Relaxed point defects in MgIn2GeN4 (I-42m)

Each is one defect in a periodic cell, named by the atoms that it adds and removes. Nearby atoms may have rearranged, and its site needn't be the most stable one. Unless it was free, the lattice is the bulk crystal's, which may come from another functional.

One interstitial Li atom (Ge8In16LiMg8N32), relaxed in r2SCAN with the lattice free:
65
Lattice="-9.6707 0 0 0 -9.6972 -0.0001 4.8353 4.8487 9.3927" pbc="T T T"
Mg -4.85 -9.668 0.014
Mg -0.015 -9.57 0.014
Ge -7.256 -7.255 0.014
Ge -2.445 -7.255 0.014
Mg -0.015 -4.94 0.014
Mg -4.85 -4.842 0.014
Ge -7.212 -2.407 0.014
Ge -2.488 -2.407 0.014
Li -0.014 -2.406 0.014
N -1.272 -3.486 1.047
N -8.428 -1.327 1.047
N -6.161 -8.38 1.059
N -1.331 -8.354 1.068
N -8.369 -6.156 1.068
N -3.54 -6.13 1.059
N -6.147 -3.531 1.056
N -3.554 -1.282 1.056
In -4.85 -7.255 2.36
In -0.015 -7.255 2.376
In -7.268 -4.832 2.364
In -2.412 -4.822 2.355
In -4.85 -2.407 2.362
In -7.289 0.009 2.355
In -2.432 0.019 2.364
In -0.015 -2.405 2.529
N -5.96 -5.945 3.663
N -1.112 -5.934 3.667
N -3.724 -3.704 3.651
N 1.129 -3.735 3.715
N -5.977 -1.109 3.65
N -1.16 -1.077 3.715
N -3.741 1.132 3.663
N 1.082 1.121 3.667
Mg -2.416 -7.254 4.686
Mg 2.385 -7.256 4.686
Ge -4.842 -4.819 4.683
Ge -0.007 -4.842 4.738
Mg -2.45 -2.406 4.736
Mg 2.42 -2.407 4.735
Ge -4.859 0.006 4.683
Ge -0.023 0.03 4.738
N -3.706 -5.926 5.706
N -5.995 1.113 5.706
N 1.112 -5.957 5.771
N -5.947 -3.727 5.754
N -1.124 -3.717 5.758
N -3.753 -1.085 5.754
N 1.094 -1.096 5.758
N -1.142 1.145 5.771
In -4.85 2.442 6.892
In -4.85 -2.406 7.046
In -2.433 -4.829 7.058
In 2.423 -4.839 7.067
In -0.015 -2.407 7.062
In -2.453 0.026 7.066
In 2.403 0.016 7.058
In -0.015 2.442 7.059
N -3.534 -3.505 8.354
N 1.296 -3.531 8.362
N -1.325 -1.282 8.362
N 3.504 -1.307 8.354
N 1.282 1.318 8.366
N -3.593 1.363 8.374
N 3.563 3.521 8.375
N -1.311 3.567 8.366
